Relaxed crystal structures

Cu2NiFeO4 (P2/m), relaxed in r2SCAN:
{"group": "P2/m", "cell": {"a": 5.097, "b": 2.998, "c": 5.925, "beta": 106.72}, "sites": [["Fe", "1a", 0, 0, 0], ["Ni", "1e", 0.5, 0.5, 0], ["Cu", "1f", 0, 0.5, 0.5], ["Cu", "1g", 0.5, 0, 0.5], ["O", "2n", 0.8934, 0.5, 0.182], ["O", "2m", 0.3924, 0, 0.1819]]}
